Relaxed structures: Fm-3m CaO(100) on P4/nmm BaZrN2(001)

8 cells of CaO(100) on 5 of BaZrN2(001), with [010] along [120]; the film is strained by −2.9% and −2.9% in the plane and +1.7% along its normal. The learned potential PET-MAD placed the film on the substrate, for up to three pairs of terminations. DFT then relaxed up to 6 Å on each side of the interface, with the rest of the substrate held and the rest of the film rigid, and the same atoms of each slab alone.

The interface (30 Ba, 64 Ca, 60 N, 64 O and 30 Zr atoms), relaxed in r2SCAN+rVV10:
248
Lattice="4.1627 8.3253 0 -8.3253 4.1627 0 0 0 56" pbc="T T F"
Ba -4.155 2.078 6.711
Ba 0.007 2.078 6.711
Ba -4.155 6.241 6.711
Ba 0.008 6.241 6.711
Ba -4.155 10.404 6.711
N -6.248 4.157 7.059
N -2.086 4.157 7.059
N 2.077 4.157 7.059
N -2.085 8.32 7.059
N 2.077 8.32 7.059
Zr -6.243 4.161 9.035
Zr -2.081 4.161 9.035
Zr -6.243 8.323 9.035
Zr -2.081 8.323 9.035
Zr 2.082 8.323 9.035
N -2.082 2.079 9.772
N -4.16 4.159 9.769
N 0.002 4.159 9.769
N -6.244 6.242 9.772
N -2.082 6.242 9.772
N 2.081 6.242 9.772
N -4.16 8.322 9.769
N 0.002 8.322 9.769
N -2.082 10.404 9.772
N -4.16 12.485 9.769
Zr -4.163 2.081 10.492
Zr 0 2.081 10.492
Zr -4.163 6.244 10.492
Zr 0 6.244 10.492
Zr -4.163 10.406 10.492
N -4.163 2.081 12.482
N 0 2.081 12.482
N -4.163 6.244 12.482
N 0 6.244 12.482
N -4.163 10.407 12.482
Ba -6.244 4.163 12.665
Ba -2.081 4.163 12.665
Ba 2.081 4.163 12.665
Ba -2.081 8.325 12.665
Ba 2.081 8.325 12.665
Ba -4.163 2.081 15.209
Ba 0 2.081 15.209
Ba -4.163 6.244 15.209
Ba 0 6.244 15.209
Ba -4.163 10.407 15.209
N -6.244 4.163 15.392
N -2.081 4.163 15.392
N 2.081 4.163 15.392
N -2.081 8.325 15.392
N 2.081 8.325 15.392
Zr -6.244 4.163 17.384
Zr -2.081 4.163 17.384
Zr 2.081 4.163 17.384
Zr -2.081 8.325 17.384
Zr 2.081 8.325 17.384
N 0 0 18.118
N -2.081 2.081 18.118
N -4.163 4.163 18.118
N 0 4.163 18.118
N -6.244 6.244 18.118
N -2.081 6.244 18.118
N 2.081 6.244 18.118
N -4.163 8.325 18.118
N 0 8.325 18.118
N -2.081 10.407 18.118
Zr -4.163 2.081 18.852
Zr 0 2.081 18.852
Zr -4.163 6.244 18.852
Zr 0 6.244 18.852
Zr -4.163 10.407 18.852
N -4.163 2.081 20.843
N 0 2.081 20.843
N -4.163 6.244 20.843
N 0 6.244 20.843
N -4.163 10.407 20.843
Ba -6.244 4.163 21.026
Ba -2.081 4.163 21.026
Ba 2.081 4.163 21.026
Ba -2.081 8.325 21.026
Ba 2.081 8.325 21.026
Ba -4.163 2.081 23.571
Ba 0 2.081 23.571
Ba -4.163 6.244 23.571
Ba 0 6.244 23.571
Ba -4.163 10.407 23.571
N -6.244 4.163 23.754
N -2.081 4.163 23.754
N 2.081 4.163 23.754
N -2.081 8.325 23.754
N 2.081 8.325 23.754
Zr -6.232 4.165 25.74
Zr -2.085 4.165 25.745
Zr 2.074 4.167 25.742
Zr -2.072 8.328 25.738
Zr 2.069 8.319 25.743
N -0.002 0.004 26.451
N -2.072 2.081 26.47
N -0.003 4.149 26.49
N -4.162 4.176 26.498
N -6.245 6.247 26.488
N -2.091 6.248 26.463
N 2.074 6.242 26.495
N -4.16 8.331 26.455
N -0.003 8.322 26.483
N -2.075 10.411 26.467
Zr -4.145 2.08 27.214
Zr -0.001 2.058 27.212
Zr -0.031 6.235 27.23
Zr -4.161 6.278 27.221
Zr -4.154 10.416 27.179
N 0.025 2.015 29.217
N -4.112 2.187 29.174
N -0.042 6.099 29.192
N -4.245 6.378 29.209
N -4.143 10.439 29.155
Ba 1.946 4.165 29.325
Ba -6.095 4.253 29.342
Ba -2.071 4.034 29.417
Ba 2.254 8.185 29.425
Ba -2.229 8.431 29.408
Ca 0.305 1.829 31.857
Ca -4.71 6.872 31.985
O 1.492 3.878 32.073
O -5.912 4.824 32.082
O -1.724 2.902 32.208
Ca -0.577 5.011 32.232
O 3.42 8.075 32.201
Ca -3.831 3.797 32.322
O -2.682 5.885 32.343
Ca 2.516 5.954 32.305
O -3.726 8.959 32.31
Ca -2.817 11.068 32.279
Ca 1.342 9.137 32.414
O 0.457 7.044 32.465
Ca -1.65 7.976 32.534
O -0.749 10.073 32.482
Ca 1.445 3.816 34.608
Ca -5.9 4.917 34.621
O 0.38 1.788 34.68
Ca -1.661 2.843 34.663
O -3.8 3.852 34.675
O -0.622 4.899 34.666
Ca -2.754 5.906 34.704
O 2.49 5.927 34.663
O -4.825 6.944 34.669
Ca 3.509 8.06 34.667
Ca -3.801 9.019 34.703
O 1.426 9.097 34.721
O -2.782 11.146 34.666
Ca 0.42 6.965 34.762
O -1.697 7.997 34.775
Ca -0.688 10.122 34.771
Ca 0.382 1.774 37.119
O -1.699 2.814 37.119
Ca -3.781 3.855 37.119
O 1.423 3.855 37.119
O -5.862 4.896 37.119
Ca -0.659 4.896 37.119
O -2.74 5.936 37.119
Ca 2.463 5.936 37.119
Ca -4.821 6.977 37.119
O 0.382 6.977 37.119
Ca -1.699 8.018 37.119
O 3.504 8.018 37.119
O -3.781 9.058 37.119
Ca 1.423 9.058 37.119
O -0.659 10.099 37.119
Ca -2.74 11.14 37.119
O 0.382 1.774 39.556
Ca -1.699 2.814 39.556
O -3.781 3.855 39.556
Ca 1.423 3.855 39.556
Ca -5.862 4.896 39.556
O -0.659 4.896 39.556
Ca -2.74 5.936 39.556
O 2.463 5.936 39.556
O -4.821 6.977 39.556
Ca 0.382 6.977 39.556
O -1.699 8.018 39.556
Ca 3.504 8.018 39.556
Ca -3.781 9.058 39.556
O 1.423 9.058 39.556
Ca -0.659 10.099 39.556
O -2.74 11.14 39.556
Ca 0.382 1.774 41.993
O -1.699 2.814 41.993
Ca -3.781 3.855 41.993
O 1.423 3.855 41.993
O -5.862 4.896 41.993
Ca -0.659 4.896 41.993
O -2.74 5.936 41.993
Ca 2.463 5.936 41.993
Ca -4.821 6.977 41.993
O 0.382 6.977 41.993
Ca -1.699 8.018 41.993
O 3.504 8.018 41.993
O -3.781 9.058 41.993
Ca 1.423 9.058 41.993
O -0.659 10.099 41.993
Ca -2.74 11.14 41.993
O 0.382 1.774 44.43
Ca -1.699 2.814 44.43
O -3.781 3.855 44.43
Ca 1.423 3.855 44.43
Ca -5.862 4.896 44.43
O -0.659 4.896 44.43
Ca -2.74 5.936 44.43
O 2.463 5.936 44.43
O -4.821 6.977 44.43
Ca 0.382 6.977 44.43
O -1.699 8.018 44.43
Ca 3.504 8.018 44.43
Ca -3.781 9.058 44.43
O 1.423 9.058 44.43
Ca -0.659 10.099 44.43
O -2.74 11.14 44.43
O -1.699 2.815 46.842
O 1.423 3.855 46.842
O -5.862 4.896 46.842
O -2.74 5.937 46.842
O 0.382 6.977 46.842
O 3.504 8.018 46.842
O -3.78 9.059 46.842
O -0.658 10.099 46.842
Ca 0.386 1.775 46.856
Ca -3.777 3.856 46.856
Ca -0.655 4.897 46.856
Ca 2.467 5.937 46.856
Ca -4.818 6.978 46.856
Ca -1.696 8.018 46.856
Ca 1.426 9.059 46.856
Ca -2.736 11.141 46.856
O 0.383 1.771 49.229
O -3.78 3.853 49.229
O -0.658 4.893 49.229
O 2.464 5.934 49.229
O -4.821 6.975 49.229
O -1.699 8.015 49.229
O 1.423 9.056 49.229
O -2.739 11.137 49.229
Ca -1.697 2.812 49.27
Ca 1.425 3.853 49.27
Ca -5.86 4.893 49.27
Ca -2.738 5.934 49.27
Ca 0.384 6.975 49.27
Ca 3.506 8.015 49.27
Ca -3.779 9.056 49.27
Ca -0.657 10.097 49.27

The strained slab of Fm-3m CaO(100) alone (64 Ca and 64 O atoms), relaxed in r2SCAN+rVV10:
128
Lattice="4.1627 8.3253 0 -8.3253 4.1627 0 0 0 30.24" pbc="T T F"
Ca 0.377 1.778 6.638
Ca -3.786 3.859 6.639
Ca -0.663 4.9 6.638
Ca 2.459 5.941 6.639
Ca -4.826 6.982 6.638
Ca -1.704 8.022 6.639
Ca 1.418 9.063 6.639
Ca -2.745 11.144 6.639
O -1.704 2.819 6.665
O 1.418 3.86 6.665
O -5.867 4.9 6.665
O -2.745 5.941 6.665
O 0.377 6.982 6.665
O 3.499 8.022 6.665
O -3.786 9.063 6.665
O -0.664 10.104 6.665
O 0.377 1.779 9.031
Ca -1.704 2.819 9.041
O -3.786 3.86 9.031
Ca 1.417 3.86 9.041
Ca -5.867 4.901 9.041
O -0.664 4.901 9.031
Ca -2.745 5.941 9.041
O 2.458 5.941 9.031
O -4.827 6.982 9.031
Ca 0.377 6.982 9.042
O -1.704 8.023 9.031
Ca 3.499 8.022 9.042
Ca -3.786 9.063 9.042
O 1.418 9.063 9.031
Ca -0.664 10.104 9.042
O -2.745 11.145 9.031
Ca 0.377 1.779 11.463
O -1.705 2.82 11.463
Ca -3.786 3.86 11.463
O 1.417 3.86 11.463
O -5.867 4.901 11.463
Ca -0.664 4.901 11.463
O -2.745 5.942 11.463
Ca 2.458 5.942 11.463
Ca -4.827 6.982 11.463
O 0.377 6.982 11.463
Ca -1.705 8.023 11.463
O 3.499 8.023 11.463
O -3.786 9.064 11.463
Ca 1.417 9.064 11.463
O -0.664 10.104 11.463
Ca -2.745 11.145 11.463
O 0.377 1.779 13.9
Ca -1.705 2.82 13.9
O -3.786 3.86 13.9
Ca 1.417 3.86 13.9
Ca -5.867 4.901 13.9
O -0.664 4.901 13.9
Ca -2.745 5.942 13.9
O 2.458 5.942 13.9
O -4.827 6.982 13.9
Ca 0.377 6.982 13.9
O -1.705 8.023 13.9
Ca 3.499 8.023 13.9
Ca -3.786 9.064 13.9
O 1.417 9.064 13.9
Ca -0.664 10.104 13.9
O -2.745 11.145 13.9
Ca 0.377 1.779 16.337
O -1.705 2.82 16.337
Ca -3.786 3.86 16.337
O 1.417 3.86 16.337
O -5.867 4.901 16.337
Ca -0.664 4.901 16.337
O -2.745 5.942 16.337
Ca 2.458 5.942 16.337
Ca -4.827 6.982 16.337
O 0.377 6.982 16.337
Ca -1.705 8.023 16.337
O 3.499 8.023 16.337
O -3.786 9.064 16.337
Ca 1.417 9.064 16.337
O -0.664 10.104 16.337
Ca -2.745 11.145 16.337
O 0.377 1.779 18.774
Ca -1.705 2.82 18.774
O -3.786 3.86 18.774
Ca 1.417 3.86 18.774
Ca -5.867 4.901 18.774
O -0.664 4.901 18.774
Ca -2.745 5.942 18.774
O 2.458 5.942 18.774
O -4.827 6.982 18.774
Ca 0.377 6.982 18.774
O -1.705 8.023 18.774
Ca 3.499 8.023 18.774
Ca -3.786 9.064 18.774
O 1.417 9.064 18.774
Ca -0.664 10.104 18.774
O -2.745 11.145 18.774
Ca 0.38 1.78 21.2
O -1.704 2.82 21.186
Ca -3.782 3.861 21.2
O 1.418 3.861 21.186
O -5.867 4.902 21.186
Ca -0.66 4.902 21.2
O -2.745 5.942 21.186
Ca 2.462 5.943 21.2
Ca -4.823 6.983 21.2
O 0.377 6.983 21.186
Ca -1.701 8.024 21.2
O 3.499 8.024 21.186
O -3.786 9.064 21.186
Ca 1.421 9.065 21.2
O -0.664 10.105 21.186
Ca -2.742 11.146 21.2
O 0.377 1.777 23.573
Ca -1.703 2.818 23.614
O -3.785 3.858 23.573
Ca 1.419 3.858 23.614
Ca -5.865 4.899 23.614
O -0.663 4.899 23.573
Ca -2.744 5.94 23.614
O 2.459 5.94 23.573
O -4.826 6.98 23.573
Ca 0.379 6.98 23.614
O -1.704 8.021 23.573
Ca 3.501 8.021 23.614
Ca -3.784 9.062 23.614
O 1.418 9.062 23.573
Ca -0.662 10.102 23.614
O -2.745 11.143 23.573
